Relaxed surfaces of W7Mo (Im-3m)

Miller indices refer to the conventional cell with roughly a = 6.4 Å. A slab's termination, or an adsorbate's site, needn't be the most stable one. Unless it was free, the lattice is the bulk crystal's, which may come from another functional.

A (110) slab with H2O added as an adsorbate (H2Mo4OW28), relaxed in r2SCAN with the first 16 atoms held:
35
Lattice="3.6579 5.173 0 -7.3158 5.173 0 0 0 21.46" pbc="T T F"
W 0 0 6.204
Mo -3.658 2.587 6.186
W -0.914 2.587 6.207
Mo 1.829 2.587 6.186
W -4.572 5.173 6.207
W -1.829 5.173 6.204
W 0.914 5.173 6.207
W -2.743 7.76 6.207
W -1.829 1.293 8.36
W 0.914 1.293 8.36
W -5.487 3.88 8.36
W -2.743 3.88 8.36
W 0 3.88 8.36
W 2.743 3.88 8.36
W -3.658 6.466 8.36
W -0.914 6.466 8.36
W -3.655 2.588 10.597
W -0.902 2.577 10.619
W 1.828 2.588 10.608
W -4.586 5.182 10.614
Mo -1.829 5.171 10.598
W 0.915 5.172 10.611
Mo 3.656 5.172 10.606
W -2.744 7.759 10.604
W -2.745 3.883 12.765
W 0.001 3.892 12.766
W -3.644 6.474 12.757
W -0.914 6.467 12.767
W 1.817 6.465 12.766
W -1.828 9.038 12.757
W -4.568 9.055 12.765
W 0.911 1.298 12.878
O 0.917 1.306 15.157
H -6.381 5.546 15.418
H -5.539 6.857 15.397

A (110) slab with H2O added as an adsorbate (H2Mo4OW28), relaxed in r2SCAN with the first 16 atoms held:
35
Lattice="3.6579 5.173 0 -7.3158 5.173 0 0 0 21.46" pbc="T T F"
W -1.831 1.295 6.194
W 0.915 1.294 6.201
W -5.485 3.878 6.194
W -2.744 3.879 6.201
W 0.002 3.878 6.194
W 2.743 3.879 6.201
W -3.66 6.468 6.194
W -0.914 6.467 6.201
Mo 0 0 8.36
W -3.658 2.587 8.36
W -0.914 2.587 8.36
W 1.829 2.587 8.36
W -4.572 5.173 8.36
Mo -1.829 5.173 8.36
W 0.914 5.173 8.36
W -2.743 7.76 8.36
W -1.829 1.297 10.596
W -5.485 3.878 10.606
W -2.755 3.889 10.616
W 0.003 3.875 10.597
W -6.39 6.458 10.621
W -3.662 6.469 10.605
W -0.915 6.466 10.605
W -4.571 9.053 10.612
W -1.816 5.18 12.747
W -0.919 2.589 12.759
Mo 1.825 2.599 12.778
W 0.913 5.173 12.761
W 3.647 5.168 12.754
Mo 0.002 7.742 12.766
W -2.741 7.757 12.759
W -4.576 5.177 12.866
O -4.585 5.179 15.145
H -4.808 4.27 15.396
H -3.664 5.331 15.407

A (110) slab with NH3 added as an adsorbate (H3Mo4NW28), relaxed in r2SCAN with the first 16 atoms held:
36
Lattice="3.6579 5.173 0 -7.3158 5.173 0 0 0 21.46" pbc="T T F"
W 0 0 6.204
Mo -3.658 2.587 6.186
W -0.914 2.587 6.207
Mo 1.829 2.587 6.186
W -4.572 5.173 6.207
W -1.829 5.173 6.204
W 0.914 5.173 6.207
W -2.743 7.76 6.207
W -1.829 1.293 8.36
W 0.914 1.293 8.36
W -5.487 3.88 8.36
W -2.743 3.88 8.36
W 0 3.88 8.36
W 2.743 3.88 8.36
W -3.658 6.466 8.36
W -0.914 6.466 8.36
W -3.657 2.589 10.597
W -0.901 2.576 10.619
W 1.83 2.589 10.605
W -4.588 5.183 10.619
Mo -1.831 5.171 10.597
W 0.912 5.173 10.606
Mo 3.655 5.17 10.604
W -2.743 7.758 10.606
W -2.744 3.883 12.768
W 0.001 3.896 12.76
W 2.744 3.884 12.759
W -3.645 6.475 12.76
W -0.915 6.467 12.773
W 1.812 6.464 12.759
W -1.828 9.037 12.759
W -6.399 6.467 12.91
N -6.392 6.466 15.187
H 0.051 0.914 15.54
H 1.042 2.234 15.546
H -5.629 5.891 15.529

A (110) slab with NH3 added as an adsorbate (H3Mo4NW28), relaxed in r2SCAN with the first 16 atoms held:
36
Lattice="3.6579 5.173 0 -7.3158 5.173 0 0 0 21.46" pbc="T T F"
W -1.831 1.295 6.194
W 0.915 1.294 6.201
W -5.485 3.878 6.194
W -2.744 3.879 6.201
W 0.002 3.878 6.194
W 2.743 3.879 6.201
W -3.66 6.468 6.194
W -0.914 6.467 6.201
Mo 0 0 8.36
W -3.658 2.587 8.36
W -0.914 2.587 8.36
W 1.829 2.587 8.36
W -4.572 5.173 8.36
Mo -1.829 5.173 8.36
W 0.914 5.173 8.36
W -2.743 7.76 8.36
W 0.9 1.302 10.621
W -5.483 3.881 10.596
W -2.73 3.87 10.621
W 0.004 3.88 10.603
W 2.744 3.88 10.607
W -3.662 6.466 10.596
W -0.916 6.466 10.607
W 1.825 6.467 10.604
W -1.829 5.188 12.75
W -3.66 10.332 12.75
W -4.574 5.174 12.763
W 0.913 5.173 12.754
Mo -5.47 7.764 12.768
W -2.744 7.759 12.766
Mo -0.018 7.756 12.769
W -0.913 2.585 12.9
N -0.903 2.575 15.178
H -1.743 2.13 15.534
H -0.098 2.054 15.512
H -0.85 3.521 15.54

A (110) slab with NH3 added as an adsorbate (H3Mo4NW28), relaxed in r2SCAN with the first 16 atoms held:
36
Lattice="3.6579 5.173 0 -7.3158 5.173 0 0 0 21.46" pbc="T T F"
W -1.831 1.295 6.194
W 0.915 1.294 6.201
W -5.485 3.878 6.194
W -2.744 3.879 6.201
W 0.002 3.878 6.194
W 2.743 3.879 6.201
W -3.66 6.468 6.194
W -0.914 6.467 6.201
Mo 0 0 8.36
W -3.658 2.587 8.36
W -0.914 2.587 8.36
W 1.829 2.587 8.36
W -4.572 5.173 8.36
Mo -1.829 5.173 8.36
W 0.914 5.173 8.36
W -2.743 7.76 8.36
W -1.843 1.303 10.615
W 0.912 1.291 10.603
W -5.472 3.87 10.615
W -2.742 3.883 10.605
W 0.005 3.876 10.604
W 2.745 3.883 10.603
W -3.663 6.47 10.604
W -0.917 6.464 10.605
W -0.902 2.59 12.746
W -4.575 5.186 12.746
W 0.915 5.16 12.746
W -2.756 7.758 12.746
W -0.001 0.001 12.77
Mo 1.828 2.587 12.8
W -1.83 5.174 12.756
Mo -3.657 2.586 12.916
N -3.654 2.584 15.215
H -2.875 2.033 15.56
H -3.563 3.53 15.568
H -0.858 7.356 15.568
